Relaxed point defects in Cs2Sb2S3Te (P-1)

Each is one defect in a periodic cell, named by the atoms that it adds and removes. Nearby atoms may have rearranged, and its site needn't be the most stable one. Unless it was free, the lattice is the bulk crystal's, which may come from another functional.

Sn in place of one Sb atom (Cs12S18Sb11SnTe6, charge -1), loosely relaxed in r2SCAN+rVV10:
48
Lattice="-8.8002 6.5335 0.0325 3.9723 -3.1085 -12.0819 -3.3438 -13.0529 0.0278" pbc="T T T"
Cs 0.42 -10.697 -11.162
Cs -1.496 -4.192 -11.175
Cs -6.63 -10.674 -11.109
S 0.207 -7.214 -11.007
S -1.637 -0.705 -11.019
S -6.825 -7.198 -10.918
Sb -2.902 -12.732 -10.284
Sb -4.721 -6.193 -10.326
Sb 2.26 -6.152 -10.314
S -5.181 -3.873 -9.912
S -3.484 -10.446 -9.779
S 1.646 -3.866 -9.808
Cs -3.335 -1.621 -8.154
Cs -8.424 -8.086 -8.078
Cs -1.44 -8.142 -8.132
S -8.391 -4.642 -7.603
S -1.448 -4.648 -7.574
S -3.247 1.859 -7.563
Te -4.972 -6.854 -7.391
Te 0.097 -0.391 -7.438
Te -6.844 -0.288 -7.367
Sb -4.23 -10.87 -6.902
Sb 0.894 -4.279 -6.949
Sb -6.118 -4.346 -6.817
Sn -9.108 -5.466 -5.071
Sb -2.122 -5.269 -5.084
Sb -3.896 1.182 -5.109
Te -1.394 -9.353 -4.667
Te -8.298 -9.331 -4.622
Te -3.101 -2.676 -4.624
S 0.241 -4.96 -4.48
S -4.894 -11.497 -4.44
S -6.671 -4.966 -4.43
Cs -4.89 -8.003 -3.875
Cs -6.758 -1.534 -3.901
Cs 0.316 -1.497 -3.891
S -2.841 -5.672 -2.257
S -4.653 0.767 -2.237
S -9.926 -5.77 -2.088
Sb -10.473 -3.446 -1.801
Sb -3.451 -3.388 -1.758
Sb -5.289 3.051 -1.745
S -8.404 -2.42 -1.066
S -6.586 -8.924 -1.024
S -1.383 -2.366 -1.025
Cs -6.732 -5.441 -0.887
Cs -8.52 1.077 -0.857
Cs -4.855 -11.939 -0.828

Sn in place of one Sb atom (Cs12S18Sb11SnTe6, charge +1), relaxed in r2SCAN+rVV10:
48
Lattice="-8.8002 6.5335 0.0325 3.9723 -3.1085 -12.0819 -3.3438 -13.0529 0.0278" pbc="T T T"
S -1.614 -0.562 -11.505
Cs 0.415 -10.633 -11.174
Cs -1.508 -4.166 -11.14
Cs -6.62 -10.659 -10.983
S 0.198 -7.175 -11.032
S -6.806 -7.218 -10.935
Sb -2.844 -12.689 -10.307
Sb -4.726 -6.201 -10.277
Sb 2.229 -6.117 -10.269
S -3.408 -10.428 -9.944
S -5.316 -3.903 -9.808
S 1.619 -3.828 -9.778
Cs -3.457 -1.543 -8.299
Cs -1.562 -8.062 -8.184
Cs -8.545 -8.087 -7.933
S -8.528 -4.606 -7.58
S -1.533 -4.568 -7.59
Te -0.075 -0.374 -7.532
Te -5.087 -6.823 -7.392
S -3.385 1.934 -7.446
Te -6.918 -0.292 -7.333
Sb -6.172 -4.27 -7.001
Sb -4.352 -10.844 -6.875
Sb 0.794 -4.284 -6.942
Sb -9.173 -5.24 -5.061
Sb -2.265 -5.209 -5.079
Sb -3.914 1.015 -5.01
Te -1.45 -9.233 -4.653
Te -3.282 -2.623 -4.677
S -4.932 -11.437 -4.452
S -6.826 -4.909 -4.493
S 0.089 -4.931 -4.479
Te -5.25 3.48 -4.217
Cs -4.983 -7.938 -3.971
Cs 0.168 -1.435 -3.95
Cs -6.806 -1.454 -3.849
S -2.98 -5.619 -2.313
S -9.845 -5.697 -2.244
S -4.186 0.352 -2.243
Sb -10.427 -3.405 -1.7
Sb -3.455 -3.31 -1.724
Sn -4.507 2.637 -1.661
S -6.051 -9.029 -0.987
S -8.346 -2.419 -0.984
S -1.325 -2.422 -1.016
Cs -6.677 -5.483 -0.935
Cs -8.667 1.041 -0.897
Cs -4.524 -12.101 -0.723

Sn in place of one Sb atom (Cs12S18Sb11SnTe6, atomic moments summing to 0.6 μB), loosely relaxed in r2SCAN+rVV10:
48
Lattice="-8.8002 6.5335 0.0325 3.9723 -3.1085 -12.0819 -3.3438 -13.0529 0.0278" pbc="T T T"
Cs 0.388 -10.703 -11.195
Cs -1.434 -4.2 -11.197
Cs -6.64 -10.706 -11.087
S -1.587 -0.678 -11.145
S -6.749 -7.231 -10.959
S 0.192 -7.248 -11.032
Sb -2.841 -12.69 -10.321
Sb -4.699 -6.168 -10.253
Sb 2.255 -6.22 -10.318
S -3.481 -10.435 -9.831
S -5.324 -3.885 -9.765
S 1.678 -3.927 -9.814
Cs -1.505 -8.133 -8.162
Cs -3.308 -1.563 -8.204
Cs -8.473 -8.107 -8.09
S -1.456 -4.657 -7.596
S -8.459 -4.641 -7.541
S -3.306 1.889 -7.537
Te -5.055 -6.842 -7.363
Te -6.883 -0.374 -7.39
Te 0.065 -0.382 -7.444
Sb 0.895 -4.34 -6.979
Sb -4.312 -10.879 -6.914
Sb -6.108 -4.289 -6.926
Sb -9.127 -5.273 -5.058
Sb -2.116 -5.324 -5.112
Sb -3.919 1.106 -4.967
Te -3.171 -2.765 -4.679
Te -1.345 -9.241 -4.629
Te -5.062 3.659 -4.581
S 0.23 -4.97 -4.497
S -4.91 -11.491 -4.432
S -6.773 -4.963 -4.448
Cs -4.936 -8.023 -3.894
Cs -6.725 -1.509 -3.863
Cs 0.25 -1.495 -3.907
S -2.848 -5.724 -2.282
S -4.442 0.617 -2.278
S -9.848 -5.69 -2.205
Sb -3.453 -3.436 -1.772
Sb -10.418 -3.397 -1.691
Sn -5.023 2.929 -1.682
S -6.356 -8.938 -0.952
S -8.347 -2.377 -0.981
S -1.392 -2.405 -1.045
Cs -8.531 1.1 -0.878
Cs -4.727 -12.002 -0.82
Cs -6.715 -5.459 -0.843
